Relaxed structures from a DFT study of the 30° Shockley partial in InAs (F-43m)

They can include metastable forms and reference structures, such as a clean host or a free molecule. Learned potentials proposed many of the starting structures, and made any amorphous part.

A clean dipole's atoms and cell (144 As and 144 In atoms), relaxed in r2SCAN:
288
Lattice="23.1148 -21.1765 1.0277 21.902 21.1765 -0.9582 0 0 8.6403" pbc="T T T"
As 13.455 10.131 -0.423
In 30.939 11.012 -0.353
In 28.502 7.462 -0.266
As 28.464 10.107 -0.267
In 15.968 10.999 -0.286
As 16.001 13.648 -0.257
As 18.516 6.61 -0.238
As 26.012 6.591 -0.205
In 21.019 7.477 -0.202
As 20.987 10.12 -0.215
In 23.484 10.995 -0.211
As 23.483 13.64 -0.168
In 18.509 14.527 -0.178
In 25.972 14.52 -0.205
In 26.091 3.947 -0.145
As 18.583 17.173 -0.082
As 25.997 17.164 -0.118
In 21.09 18.073 -0.058
In 23.73 0.426 0.019
In 16.415 0.459 0.029
As 13.993 -0.493 0.137
In 28.964 -3.086 0.235
In 14.01 -3.138 0.299
As 34.115 -3.869 0.364
In 11.565 -6.805 0.5
In 34.085 -6.537 0.489
As 11.613 -4.2 0.513
As 9.039 -7.536 0.643
In 6.568 -3.112 0.77
In 36.637 -3.026 0.875
As 6.606 -0.456 0.906
In 4.189 0.488 1.031
As 44.444 -0.456 1.132
In 41.97 0.439 1.201
As 36.826 -0.403 1.319
As 4.56 3.11 1.294
In 7.098 3.971 1.351
As 7.158 6.617 1.468
In 37.166 4.02 1.58
As 37.21 6.658 1.611
As 34.679 3.227 1.749
In 9.681 7.459 1.669
In 12.202 11.044 1.717
As 10.32 -0.653 1.775
As 12.307 3.027 1.766
As 14.739 6.609 1.819
In 32.222 7.534 1.758
As 32.205 10.168 1.787
In 14.799 3.964 1.901
As 29.757 6.6 1.888
In 17.248 7.481 1.911
As 17.231 10.126 1.886
As 24.73 10.114 1.946
In 19.735 11 1.944
In 27.221 10.989 1.901
As 27.212 13.634 1.939
As 32.343 -0.472 2.043
As 19.848 3.078 2.014
As 27.342 3.069 2.02
In 22.344 3.952 2.03
In 29.824 3.952 1.957
As 22.27 6.595 1.966
In 24.765 7.47 1.956
As 19.751 13.647 1.985
In 22.249 14.529 2.002
In 27.499 0.427 2.133
As 22.307 17.175 2.099
In 24.802 18.071 2.07
As 25.015 -0.458 2.174
In 12.681 0.432 2.214
In 20.015 0.442 2.203
In 22.69 -17.193 2.329
As 22.686 -3.97 2.335
In 25.182 -3.097 2.341
As 17.532 -0.441 2.257
As 20.201 -18.089 2.378
As 22.762 -14.547 2.413
In 25.261 -13.666 2.418
As 25.285 -11.019 2.449
As 20.258 -7.488 2.435
In 22.753 -6.613 2.414
As 30.242 -3.973 2.43
In 17.692 -3.083 2.373
In 34.656 0.684 2.45
In 17.793 -13.649 2.48
As 17.794 -11.007 2.507
In 20.285 -10.132 2.454
In 27.789 -10.145 2.492
As 27.781 -7.498 2.46
In 15.26 -6.627 2.527
In 30.286 -6.618 2.537
As 15.217 -3.982 2.483
In 32.746 -3.059 2.46
As 32.821 -11.053 2.64
In 10.305 -3.216 2.567
In 12.803 -10.164 2.655
As 12.784 -7.527 2.7
As 35.341 -7.468 2.679
In 7.791 -6.662 2.813
In 37.859 -6.622 2.919
As 7.818 -4.024 2.879
In 8.083 0.457 2.906
As 37.922 -3.974 3.012
In 40.454 -3.114 3.114
As 3.068 -0.455 3.211
As 40.729 -0.477 3.342
In 0.6 0.453 3.275
In 38.252 0.371 3.453
As 8.413 3.043 3.497
As 38.378 3.049 3.695
In 35.974 7.517 3.789
In 10.96 3.86 3.86
In 33.503 4.126 3.937
As 10.95 6.532 3.853
As 33.46 6.741 3.924
As 13.455 10.128 3.898
In 13.451 7.466 3.961
In 28.51 7.484 4.049
In 15.964 11.006 4.035
In 30.96 11.02 3.962
As 16.067 3.077 4.099
As 31.082 3.059 4.096
As 18.509 6.596 4.084
As 26.023 6.596 4.112
In 21.012 7.472 4.12
As 20.989 10.118 4.104
As 28.475 10.127 4.051
In 23.486 10.999 4.11
As 23.499 13.647 4.15
As 15.988 13.658 4.065
In 18.497 14.526 4.148
In 25.992 14.535 4.115
In 31.165 0.387 4.25
As 23.604 3.071 4.198
In 18.578 3.951 4.159
In 26.089 3.951 4.172
As 26.057 17.186 4.201
As 21.297 -0.453 4.346
As 28.688 -0.469 4.337
In 23.774 0.432 4.325
As 18.561 17.172 4.253
In 21.065 18.068 4.268
In 16.202 0.445 4.378
As 23.926 -18.078 4.486
In 18.945 -17.207 4.549
In 26.431 -17.184 4.49
As 18.95 -3.973 4.526
As 26.447 -3.981 4.521
In 21.435 -3.093 4.49
As 13.689 -0.451 4.517
As 19.021 -14.555 4.625
As 26.51 -14.539 4.583
In 21.511 -13.667 4.58
In 29.018 -13.661 4.648
As 21.528 -11.019 4.612
In 24.025 -10.14 4.605
As 24.006 -7.494 4.583
In 19.011 -6.615 4.598
In 26.509 -6.624 4.608
In 13.943 -3.092 4.623
In 28.949 -3.099 4.563
As 29.059 -11.011 4.664
In 16.553 -10.138 4.679
As 16.526 -7.498 4.67
As 31.587 -7.471 4.717
As 34.13 -3.859 4.684
As 14.073 -11.029 4.78
In 31.571 -10.133 4.779
In 11.496 -6.581 4.83
In 34.09 -6.53 4.808
As 11.445 -3.907 4.849
As 9.034 -7.515 4.961
In 6.652 -3.102 5.082
In 36.681 -3.076 5.185
As 6.956 -0.452 5.166
In 4.438 0.448 5.311
In 34.764 0.674 5.26
As 44.351 -0.459 5.47
In 41.88 0.444 5.555
As 4.594 3.091 5.604
As 37.078 -0.491 5.668
In 7.116 3.956 5.653
As 7.17 6.607 5.773
In 37.19 4.028 5.868
As 37.219 6.664 5.936
In 9.687 7.459 5.981
In 12.202 11.046 6.035
As 12.256 2.994 6.114
As 34.724 3.198 6.061
As 14.724 6.584 6.145
In 32.214 7.548 6.105
As 32.202 10.178 6.117
In 14.771 3.931 6.232
In 29.812 3.958 6.227
As 29.751 6.606 6.203
In 17.235 7.468 6.229
As 17.226 10.117 6.201
In 27.22 10.983 6.222
As 19.855 3.078 6.333
As 27.333 3.069 6.337
As 22.273 6.595 6.284
In 24.767 7.467 6.271
As 24.729 10.111 6.265
In 19.732 10.993 6.261
As 19.754 13.64 6.3
As 27.205 13.626 6.266
In 22.252 14.528 6.315
As 32.578 -0.391 6.387
In 22.35 3.952 6.35
As 22.316 17.175 6.406
In 24.809 18.083 6.37
As 17.56 -0.452 6.49
As 24.982 -0.463 6.514
In 20.036 0.44 6.477
In 27.453 0.427 6.483
As 20.183 -18.085 6.699
In 22.677 -17.19 6.652
As 22.756 -14.544 6.735
In 25.253 -13.654 6.74
In 22.75 -6.615 6.74
As 22.682 -3.972 6.665
As 30.27 -3.948 6.746
In 17.691 -3.092 6.673
In 25.178 -3.1 6.666
In 17.8 -13.646 6.798
As 17.796 -11.004 6.836
As 25.287 -11.009 6.768
In 20.286 -10.131 6.779
In 27.793 -10.134 6.815
As 20.255 -7.487 6.763
As 27.792 -7.486 6.78
In 15.266 -6.634 6.83
As 15.217 -3.991 6.756
In 32.773 -3.008 6.776
In 12.526 0.424 6.778
In 12.803 -10.169 6.931
As 12.787 -7.533 6.924
In 30.3 -6.6 6.855
As 32.822 -11.054 6.958
As 35.338 -7.468 6.999
In 7.785 -6.68 7.143
As 7.784 -4.045 7.241
In 10.268 -3.218 7.153
In 37.855 -6.625 7.254
As 37.906 -3.979 7.368
In 40.429 -3.1 7.447
As 3.107 -0.442 7.434
In 0.63 0.453 7.527
In 7.925 0.476 7.477
As 40.656 -0.459 7.716
As 8.37 3.078 7.839
As 10.267 -0.644 7.913
In 38.187 0.476 7.869
As 38.373 3.118 8.029
In 35.962 7.531 8.108
In 10.931 3.878 8.201
In 33.48 4.031 8.226
As 10.94 6.546 8.175
As 33.473 6.672 8.232
In 13.446 7.47 8.281
As 16.094 3.08 8.416
As 31.032 3.104 8.405
In 31.227 0.471 8.481
As 23.602 3.068 8.522
In 18.589 3.97 8.473
As 28.754 -0.452 8.622
As 21.244 -0.448 8.678
As 23.934 -18.079 8.795
In 26.439 -17.187 8.794
As 18.927 -3.966 8.849
As 26.461 -3.971 8.84
In 21.417 -3.088 8.811
In 18.96 -17.195 8.879
As 19.025 -14.546 8.949
As 26.513 -14.541 8.891
In 21.514 -13.662 8.904
As 21.535 -11.016 8.933
In 24.031 -10.136 8.927
As 24.015 -7.491 8.903
In 18.995 -6.611 8.921
In 26.517 -6.616 8.927
In 29.025 -13.675 8.958
As 29.059 -11.022 8.982
In 16.535 -10.135 9.001
As 16.505 -7.491 8.995
As 31.582 -7.476 9.038
As 14.043 -11.001 9.101
In 31.569 -10.138 9.097

A clean dipole's atoms and cell (144 As and 144 In atoms), relaxed in r2SCAN:
288
Lattice="23.1512 -21.187 1.0109 21.8407 21.187 -1.2236 0 0 8.6403" pbc="T T T"
As 11.861 10.088 -0.588
In 29.353 11.066 -0.567
As 26.873 10.156 -0.466
In 14.363 10.969 -0.477
As 14.395 13.638 -0.468
As 29.358 13.687 -0.528
As 16.899 6.57 -0.418
As 24.415 6.614 -0.384
In 19.389 7.462 -0.383
In 26.886 7.525 -0.447
As 19.384 10.113 -0.412
In 21.876 11.008 -0.41
As 21.898 13.654 -0.386
In 16.905 14.514 -0.396
In 24.393 14.556 -0.418
In 24.469 3.975 -0.303
As 24.439 17.196 -0.343
In 19.482 18.07 -0.298
As 27.187 -0.466 -0.094
In 14.641 0.319 -0.06
In 22.187 0.436 -0.108
In 29.611 0.507 -0.113
As 17.394 -3.971 0.132
In 19.866 -3.09 0.071
In 27.394 -3.112 0.118
As 32.539 -3.923 0.23
In 32.522 -6.617 0.331
In 12.446 -3.044 0.324
In 10.01 -6.612 0.591
In 35.07 -3.14 0.605
As 9.993 -4.009 0.658
As 40.116 -4.016 0.687
In 5.097 -3.075 0.816
As 35.339 -0.463 0.893
As 42.777 -0.462 0.854
As 5.204 -0.433 0.936
In 40.319 0.448 0.909
In 2.755 0.453 1.043
As 40.505 3.09 1.118
In 5.524 3.958 1.263
In 35.642 4.101 1.275
As 35.632 6.711 1.351
In 33.125 0.718 1.492
As 10.655 2.959 1.525
In 8.1 7.443 1.465
As 33.138 3.293 1.557
As 13.129 6.548 1.647
In 30.614 7.584 1.567
As 30.612 10.201 1.578
In 28.123 14.576 1.648
In 13.145 3.875 1.695
As 28.153 6.65 1.708
In 15.624 7.438 1.728
As 15.626 10.101 1.693
As 23.133 10.134 1.748
In 18.125 10.986 1.744
In 25.619 11.036 1.702
As 25.632 13.672 1.731
In 10.95 0.27 1.753
As 18.244 3.064 1.843
In 28.174 4.02 1.782
As 20.665 6.599 1.786
In 23.148 7.492 1.774
As 18.153 13.641 1.764
In 20.655 14.533 1.78
In 23.216 18.09 1.831
As 25.733 3.081 1.866
In 20.722 3.953 1.866
As 20.71 17.181 1.852
In 18.445 0.425 2.046
In 25.919 0.447 2.046
As 15.991 -0.465 2.11
As 23.459 -0.454 2.067
As 30.905 -0.455 2.077
As 21.14 -3.97 2.24
In 23.621 -3.095 2.229
As 26.136 -18.087 2.255
In 21.17 -17.198 2.285
In 23.735 -13.67 2.342
As 26.233 -7.496 2.344
In 21.21 -6.611 2.328
As 28.694 -3.972 2.303
In 16.136 -3.094 2.296
In 31.2 -3.122 2.344
As 21.229 -14.553 2.362
As 28.722 -14.57 2.367
As 23.746 -11.021 2.363
In 26.25 -10.151 2.38
In 18.761 -10.123 2.402
As 18.724 -7.488 2.378
In 28.736 -6.639 2.395
In 16.293 -13.624 2.453
As 31.261 -11.069 2.465
As 16.269 -11 2.487
As 33.781 -7.513 2.513
In 13.737 -6.621 2.498
As 13.682 -4.007 2.455
In 33.765 -10.196 2.566
In 11.268 -10.121 2.668
As 11.256 -7.507 2.723
In 36.295 -6.669 2.698
As 36.344 -3.996 2.766
In 8.802 -3.077 2.86
In 38.877 -3.133 2.852
As 6.308 -3.985 2.952
In 44.032 0.446 3.027
As 39.058 -0.475 3.053
In 6.48 0.45 3.096
In 36.635 0.506 3.08
As 8.9 -0.471 3.242
As 1.501 -0.447 3.193
In 39.307 4.008 3.293
As 6.774 3.089 3.427
As 36.802 3.127 3.407
In 34.385 7.581 3.534
In 9.346 3.884 3.618
As 9.34 6.559 3.648
In 31.836 4.127 3.736
As 31.886 6.734 3.711
As 11.864 10.095 3.736
In 11.854 7.414 3.791
In 14.366 10.973 3.845
In 29.353 11.068 3.753
As 29.357 13.69 3.793
As 14.471 3.026 3.901
As 29.435 3.124 3.947
As 16.903 6.582 3.905
As 24.415 6.614 3.936
In 19.393 7.468 3.94
In 26.886 7.525 3.873
As 19.385 10.118 3.908
As 26.873 10.157 3.854
In 21.878 11.011 3.911
As 14.397 13.641 3.853
As 21.899 13.656 3.934
In 16.906 14.515 3.925
In 24.394 14.558 3.902
As 22.003 3.074 4.041
In 16.951 3.928 3.986
In 24.468 3.975 4.017
As 24.44 17.198 3.975
In 19.482 18.07 4.023
As 12.276 -0.501 4.102
As 19.727 -0.454 4.22
As 27.185 -0.465 4.227
In 22.189 0.436 4.21
In 29.61 0.507 4.208
In 14.71 0.392 4.265
As 22.389 -18.093 4.435
In 24.906 -17.204 4.422
As 24.901 -3.973 4.405
In 19.872 -3.091 4.392
In 27.393 -3.11 4.437
As 24.971 -14.553 4.499
In 20.002 -13.658 4.531
In 27.489 -13.689 4.53
As 27.504 -11.029 4.545
In 22.497 -10.138 4.523
As 22.469 -7.493 4.492
In 17.468 -6.61 4.542
In 24.963 -6.623 4.494
As 17.403 -3.979 4.456
As 17.502 -14.543 4.598
As 20 -11.017 4.557
In 30.019 -10.18 4.619
As 14.989 -7.503 4.649
As 30.017 -7.504 4.57
As 32.539 -3.924 4.55
In 12.434 -3.076 4.614
In 15.02 -10.124 4.661
In 32.522 -6.619 4.65
As 12.524 -10.99 4.808
In 10.014 -6.622 4.909
In 35.07 -3.14 4.925
As 9.991 -4.014 4.996
As 40.116 -4.015 5.008
In 5.099 -3.075 5.132
As 35.34 -0.463 5.212
As 42.774 -0.463 5.175
In 40.317 0.448 5.229
As 5.22 -0.433 5.259
In 2.766 0.452 5.363
As 40.503 3.09 5.438
In 10.221 0.268 5.572
In 5.536 3.951 5.6
In 35.643 4.101 5.595
As 35.632 6.711 5.671
In 33.125 0.718 5.81
As 10.585 2.951 5.786
In 8.107 7.427 5.815
As 33.139 3.292 5.877
In 30.614 7.585 5.887
As 30.613 10.202 5.898
In 13.118 3.804 6.026
As 13.109 6.499 5.969
As 28.153 6.65 6.028
As 15.619 10.085 6.014
In 25.619 11.035 6.022
In 28.12 14.577 5.97
In 28.173 4.021 6.102
As 20.668 6.599 6.107
In 15.602 7.417 6.051
In 23.15 7.492 6.094
As 23.134 10.134 6.068
In 18.118 10.977 6.065
As 18.151 13.635 6.084
As 25.631 13.67 6.051
In 20.653 14.53 6.1
As 18.251 3.065 6.167
As 25.732 3.081 6.186
In 20.727 3.954 6.188
As 20.71 17.179 6.173
In 23.217 18.087 6.151
As 16.002 -0.459 6.435
As 23.458 -0.454 6.388
As 30.906 -0.455 6.397
In 18.454 0.425 6.364
In 25.918 0.447 6.368
As 26.143 -18.088 6.575
In 21.168 -17.197 6.604
In 21.21 -6.611 6.649
As 21.141 -3.97 6.563
As 28.694 -3.971 6.621
In 16.126 -3.094 6.603
In 23.622 -3.095 6.55
As 21.228 -14.553 6.681
As 28.726 -14.576 6.694
In 23.733 -13.669 6.661
As 23.745 -11.02 6.683
In 26.248 -10.15 6.698
In 18.762 -10.123 6.724
As 18.724 -7.488 6.702
As 26.233 -7.495 6.663
In 28.736 -6.637 6.712
In 31.201 -3.122 6.664
In 16.294 -13.626 6.774
As 31.263 -11.08 6.795
As 16.27 -11.001 6.809
As 33.78 -7.511 6.834
In 13.735 -6.606 6.812
As 13.668 -3.991 6.775
In 33.762 -10.193 6.888
In 11.269 -10.117 6.988
As 11.257 -7.503 7.047
In 36.295 -6.668 7.018
As 36.344 -3.995 7.087
In 38.877 -3.132 7.172
In 8.779 -3.028 7.173
As 6.302 -3.987 7.273
In 44.033 0.447 7.345
As 39.057 -0.474 7.374
In 6.547 0.371 7.428
In 36.634 0.507 7.4
As 1.502 -0.448 7.508
In 39.308 4.007 7.614
As 8.974 -0.482 7.725
As 36.802 3.127 7.728
As 6.764 3.037 7.758
In 34.385 7.581 7.854
In 9.34 3.783 7.955
As 9.348 6.489 7.982
As 31.886 6.734 8.031
In 31.836 4.128 8.055
In 11.844 7.405 8.103
As 14.459 2.983 8.229
As 12.215 -0.544 8.273
As 29.435 3.124 8.266
In 16.931 3.912 8.3
As 22.004 3.074 8.363
As 19.724 -0.453 8.544
In 24.905 -17.204 8.739
As 24.902 -3.974 8.725
As 22.388 -18.093 8.753
As 24.969 -14.553 8.817
In 27.483 -13.684 8.847
In 22.498 -10.139 8.844
As 22.47 -7.493 8.813
In 24.964 -6.624 8.814
As 17.503 -14.544 8.919
In 20.003 -13.659 8.851
As 20.001 -11.018 8.878
As 27.503 -11.024 8.864
In 30.015 -10.168 8.935
As 30.016 -7.495 8.889
In 17.464 -6.603 8.862
In 15.019 -10.12 8.979
As 14.985 -7.497 8.964
As 12.525 -10.989 9.128

A clean dipole's atoms and cell (142 As and 142 In atoms), relaxed in r2SCAN:
284
Lattice="22.9411 -21.033 1.1376 21.6992 21.033 -1.2252 0 0 8.6403" pbc="T T T"
In 29.221 10.703 -0.562
In 14.228 11.105 -0.484
As 29.154 13.367 -0.5
In 26.762 7.331 -0.423
In 19.236 7.432 -0.354
As 26.698 9.967 -0.449
As 19.219 10.081 -0.397
In 21.728 10.918 -0.39
As 21.734 13.562 -0.37
In 24.239 14.402 -0.4
In 16.747 14.539 -0.386
As 24.254 6.514 -0.348
As 24.298 17.042 -0.325
In 19.323 17.994 -0.282
In 24.35 3.879 -0.234
As 26.937 -0.465 0.042
As 19.406 -0.423 -0.006
In 21.919 0.429 -0.014
In 29.504 0.215 0.09
In 13.851 0.302 0.107
As 24.602 -3.936 0.186
In 27.093 -3.077 0.219
In 19.621 -3.05 0.19
As 17.148 -3.927 0.275
As 32.088 -3.767 0.345
In 17.245 -6.557 0.351
As 14.747 -7.369 0.507
In 32.212 -6.415 0.453
In 9.888 -6.704 0.638
In 12.344 -3.382 0.559
As 37.149 -7.24 0.654
As 9.853 -4.067 0.726
In 34.468 -2.704 0.74
As 39.721 -3.851 0.831
In 5.105 -3.143 0.849
In 10.8 0.234 0.788
As 5.388 -0.502 0.961
As 42.464 -0.401 0.99
In 2.897 0.412 1.032
In 39.977 0.517 1.06
As 34.668 0.181 1.225
As 40.289 3.137 1.212
In 5.573 3.923 1.227
As 33.308 2.37 1.349
As 10.584 2.899 1.321
In 35.398 4.024 1.296
As 35.338 6.629 1.398
In 8.1 7.397 1.403
In 30.559 7.078 1.528
In 13.008 3.931 1.623
As 13.021 6.581 1.63
As 30.452 9.775 1.582
As 28.007 6.455 1.731
In 15.496 7.511 1.734
As 15.471 10.177 1.689
In 25.474 10.868 1.72
As 25.463 13.508 1.75
In 27.967 14.319 1.679
In 28.136 3.825 1.847
As 20.499 6.567 1.816
In 23.011 7.398 1.808
As 22.97 10.037 1.769
In 17.986 10.99 1.757
As 17.988 13.637 1.774
In 20.504 14.459 1.795
In 23.08 17.944 1.847
As 25.61 3.013 1.936
As 18.052 3.087 1.885
In 20.568 3.931 1.925
As 20.561 17.099 1.869
As 15.595 -0.452 2.095
In 18.116 0.458 2.116
As 23.165 -0.43 2.175
In 25.69 0.382 2.182
As 26.011 -17.98 2.348
In 23.358 -3.056 2.331
As 30.954 -0.244 2.272
In 21.075 -17.053 2.385
In 23.569 -13.561 2.438
As 25.987 -7.42 2.445
In 20.982 -6.544 2.443
As 20.869 -3.912 2.358
As 28.385 -3.905 2.401
In 15.921 -3.05 2.432
As 28.53 -14.467 2.454
As 21.078 -14.418 2.463
In 16.115 -13.528 2.545
As 23.545 -10.925 2.466
In 26.036 -10.053 2.474
In 18.562 -10.039 2.518
As 18.495 -7.408 2.508
In 28.479 -6.527 2.491
In 30.815 -2.819 2.461
As 31.025 -10.968 2.553
As 16.074 -10.893 2.596
As 33.463 -7.318 2.632
In 11.14 -10.169 2.721
In 33.482 -9.985 2.674
In 13.521 -6.509 2.712
As 11.113 -7.535 2.789
In 35.898 -6.285 2.806
As 13.449 -3.82 2.853
As 35.864 -3.552 2.894
In 8.762 -3.102 2.942
As 9.239 -0.495 2.912
As 6.307 -4.063 2.986
In 38.472 -2.938 2.995
In 6.713 0.389 3.103
As 1.611 -0.45 3.187
As 38.651 -0.311 3.215
In 43.759 0.451 3.16
In 36.203 0.713 3.386
As 6.811 3.025 3.385
In 39.128 4.071 3.381
As 36.659 3.28 3.451
In 9.351 3.788 3.504
In 31.904 3.257 3.568
As 9.325 6.469 3.58
In 34.063 7.382 3.571
As 31.786 6.066 3.661
As 11.771 10.131 3.716
In 11.77 7.466 3.768
In 29.228 10.725 3.758
In 14.228 11.104 3.838
As 29.182 13.394 3.821
As 14.259 3.003 3.878
As 16.731 6.595 3.916
In 26.764 7.338 3.897
As 26.707 9.976 3.871
As 19.22 10.086 3.923
In 21.729 10.921 3.93
In 24.239 14.405 3.92
In 16.747 14.538 3.935
As 29.331 2.869 4.004
In 16.765 3.939 4.016
As 24.257 6.516 3.971
In 19.245 7.438 3.967
As 21.735 13.564 3.95
As 24.299 17.045 3.993
In 19.323 17.992 4.039
As 21.828 3.06 4.102
In 24.35 3.879 4.086
As 19.353 -0.409 4.327
In 21.88 0.429 4.312
As 26.944 -0.467 4.36
In 29.509 0.214 4.41
In 14.622 0.42 4.355
As 22.284 -17.947 4.536
In 24.781 -17.088 4.514
As 24.6 -3.937 4.506
In 27.092 -3.08 4.54
In 19.627 -3.033 4.508
As 24.803 -14.448 4.593
In 27.295 -13.571 4.614
In 19.86 -13.519 4.632
As 27.287 -10.93 4.638
In 22.303 -10.045 4.628
As 22.23 -7.416 4.605
In 24.722 -6.561 4.596
As 17.156 -3.906 4.601
As 17.371 -14.346 4.697
As 19.814 -10.894 4.67
In 29.782 -10.05 4.699
As 29.748 -7.4 4.665
In 17.261 -6.54 4.676
As 32.088 -3.766 4.664
In 14.824 -10.072 4.776
As 14.787 -7.423 4.818
In 32.212 -6.414 4.771
As 12.372 -11.017 4.865
In 12.202 -2.489 4.922
As 37.149 -7.241 4.975
In 9.913 -6.64 4.958
As 9.989 -4.008 5.049
In 34.468 -2.703 5.06
As 39.721 -3.852 5.151
In 5.108 -3.144 5.163
In 10.568 0.065 5.176
As 5.43 -0.504 5.268
As 42.458 -0.403 5.312
In 2.926 0.405 5.345
In 39.973 0.518 5.38
As 34.668 0.182 5.545
As 40.29 3.137 5.529
In 5.564 3.922 5.545
As 10.619 2.785 5.634
In 35.398 4.024 5.617
As 33.308 2.37 5.669
As 35.338 6.629 5.72
In 8.092 7.419 5.725
In 30.559 7.076 5.846
As 13.015 6.547 5.945
As 30.449 9.772 5.898
In 13.015 3.885 6.016
As 15.467 10.168 6.01
In 25.472 10.865 6.039
In 27.963 14.313 5.993
As 28.007 6.455 6.05
As 20.498 6.564 6.138
In 23.01 7.395 6.128
In 15.486 7.498 6.061
As 22.968 10.034 6.089
In 17.983 10.986 6.079
As 25.459 13.504 6.069
As 17.987 13.633 6.095
In 20.503 14.458 6.116
As 18.046 3.086 6.204
In 28.136 3.825 6.166
In 20.566 3.927 6.245
As 20.562 17.098 6.189
In 23.082 17.945 6.168
As 25.611 3.013 6.256
As 23.171 -0.432 6.479
In 25.694 0.382 6.495
In 18.089 0.46 6.492
As 30.953 -0.244 6.595
As 26.007 -17.984 6.667
In 21.077 -17.052 6.706
As 20.868 -3.913 6.676
As 28.386 -3.907 6.721
In 23.357 -3.057 6.653
As 15.535 -0.409 6.678
As 28.53 -14.467 6.773
As 21.078 -14.417 6.783
In 23.569 -13.56 6.758
As 23.546 -10.924 6.787
In 26.038 -10.053 6.794
In 18.561 -10.042 6.836
As 18.498 -7.412 6.83
As 25.987 -7.42 6.765
In 20.983 -6.545 6.764
In 28.48 -6.53 6.811
In 15.923 -3.031 6.759
In 30.815 -2.819 6.782
In 16.114 -13.525 6.874
As 31.022 -10.952 6.872
As 16.071 -10.889 6.936
As 13.44 -3.86 6.892
In 11.137 -10.174 7.036
In 33.482 -9.979 6.995
As 33.463 -7.313 6.952
In 13.525 -6.542 6.965
As 11.108 -7.542 7.1
In 35.898 -6.282 7.125
As 35.864 -3.55 7.214
In 8.745 -3.13 7.191
As 6.291 -4.07 7.31
In 38.473 -2.937 7.315
As 9.188 -0.526 7.378
As 1.617 -0.449 7.497
As 38.651 -0.31 7.536
In 6.683 0.388 7.46
In 43.763 0.45 7.474
In 36.203 0.712 7.707
As 6.806 3.026 7.699
In 39.131 4.064 7.7
As 36.66 3.278 7.771
In 9.349 3.785 7.777
In 31.904 3.259 7.889
As 9.326 6.469 7.88
In 34.063 7.389 7.892
As 31.786 6.07 7.981
As 11.772 10.131 8.033
In 11.773 7.465 8.077
As 14.269 2.939 8.202
As 16.726 6.575 8.236
As 29.331 2.87 8.324
In 16.749 3.91 8.341
As 21.829 3.059 8.422
In 24.781 -17.088 8.836
As 22.285 -17.948 8.857
As 24.802 -14.448 8.913
In 27.295 -13.572 8.933
In 22.304 -10.044 8.948
As 22.231 -7.415 8.926
In 24.724 -6.56 8.917
As 17.377 -14.354 9.016
In 19.862 -13.517 8.953
As 19.814 -10.892 8.99
As 27.287 -10.931 8.959
In 29.783 -10.051 9.025
As 29.748 -7.401 8.988
In 14.808 -10.027 9.102
As 12.369 -11.008 9.186
